Relaxed structures: Fm-3m Rh(100) on C2/m TaTe2(20-1)

5 cells of Rh(100) on 1 of TaTe2(20-1), with [001] along [010]; the film is strained by +2.0% and −3.3% in the plane and +0.9% along its normal. The learned potential PET-MAD placed the film on the substrate, for up to three pairs of terminations. DFT then relaxed up to 6 Å on each side of the interface, with the rest of the substrate held and the rest of the film rigid, and the same atoms of each slab alone.

The interface (35 Rh, 6 Ta and 12 Te atoms), relaxed in r2SCAN+rVV10:
53
Lattice="3.6709 0 0 1.8355 9.6761 0 0 0 38.4" pbc="T T F"
Te 1.827 5.479 7.131
Te 3.664 8.559 7.09
Te 3.661 2.148 7.59
Ta 1.831 9.24 9.004
Ta 1.827 3.697 9.119
Ta 3.662 6.461 9.058
Te 1.825 1.117 10.498
Te 3.664 4.381 11.032
Te 1.83 7.434 10.975
Te 3.674 1.973 13.877
Te 3.669 8.62 13.926
Te 1.83 5.308 14.457
Ta 1.838 2.716 15.758
Ta 3.667 6.872 15.948
Ta 1.832 9.552 15.853
Te 3.678 4.269 17.328
Te 1.837 0.99 17.76
Te 1.833 7.468 17.937
Rh 3.678 0.063 19.542
Rh 3.674 3.971 19.919
Rh 1.841 2.111 20.031
Rh 1.838 5.841 20.016
Rh 3.675 7.789 19.972
Rh 1.841 0.099 21.747
Rh 3.674 2.028 21.824
Rh 1.84 3.975 21.843
Rh 1.842 7.843 21.809
Rh 3.675 5.89 21.863
Rh 3.675 0.091 23.683
Rh 1.838 2.011 23.716
Rh 3.676 3.957 23.736
Rh 1.84 5.917 23.737
Rh 3.675 7.849 23.704
Rh 1.84 0.094 25.624
Rh 3.676 2.03 25.624
Rh 1.84 3.965 25.624
Rh 3.676 5.9 25.624
Rh 1.84 7.835 25.624
Rh 3.674 0.095 27.532
Rh 1.839 2.03 27.532
Rh 3.674 3.966 27.532
Rh 1.839 5.901 27.532
Rh 3.674 7.836 27.532
Rh 1.839 0.092 29.438
Rh 3.674 2.028 29.438
Rh 1.839 3.963 29.438
Rh 3.674 5.898 29.438
Rh 1.839 7.833 29.438
Rh 3.676 0.094 31.266
Rh 1.84 2.029 31.266
Rh 3.676 3.965 31.266
Rh 1.84 5.9 31.266
Rh 3.676 7.835 31.266

The slab of C2/m TaTe2(20-1) alone (6 Ta and 12 Te atoms), relaxed in r2SCAN+rVV10:
18
Lattice="3.6709 0 0 1.8355 9.6761 0 0 0 24" pbc="T T F"
Te 1.827 5.479 6.694
Te 3.664 8.559 6.652
Te 3.661 2.148 7.152
Ta 3.662 6.461 8.62
Ta 1.831 9.24 8.566
Ta 1.827 3.697 8.681
Te 1.825 1.117 10.06
Te 1.83 7.434 10.537
Te 3.664 4.381 10.594
Te 3.671 1.996 13.409
Te 3.665 8.621 13.452
Te 1.825 5.301 13.935
Ta 1.839 2.735 15.302
Ta 3.666 6.837 15.437
Ta 1.829 9.567 15.36
Te 3.664 4.267 16.832
Te 1.829 0.941 17.282
Te 1.828 7.534 17.374

The strained slab of Fm-3m Rh(100) alone (35 Rh atoms), relaxed in r2SCAN+rVV10:
35
Lattice="3.6709 0 0 1.8355 9.6761 0 0 0 25.6" pbc="T T F"
Rh 3.696 0.193 7.157
Rh 1.86 2.127 7.158
Rh 3.696 4.061 7.158
Rh 1.86 5.998 7.158
Rh 3.697 7.933 7.158
Rh 1.859 0.191 8.986
Rh 3.693 2.125 8.988
Rh 1.858 4.061 8.986
Rh 3.694 5.996 8.986
Rh 1.859 7.931 8.986
Rh 3.695 0.192 10.892
Rh 1.86 2.127 10.892
Rh 3.695 4.062 10.893
Rh 1.859 5.997 10.892
Rh 3.694 7.933 10.892
Rh 1.861 0.193 12.8
Rh 3.696 2.128 12.8
Rh 1.861 4.063 12.8
Rh 3.696 5.998 12.8
Rh 1.861 7.934 12.8
Rh 3.695 0.193 14.708
Rh 1.859 2.129 14.708
Rh 3.695 4.064 14.708
Rh 1.859 5.999 14.708
Rh 3.695 7.934 14.708
Rh 1.859 0.191 16.614
Rh 3.695 2.126 16.614
Rh 1.859 4.061 16.614
Rh 3.695 5.996 16.614
Rh 1.859 7.931 16.614
Rh 3.696 0.193 18.443
Rh 1.861 2.128 18.443
Rh 3.696 4.063 18.443
Rh 1.861 5.998 18.443
Rh 3.696 7.933 18.443
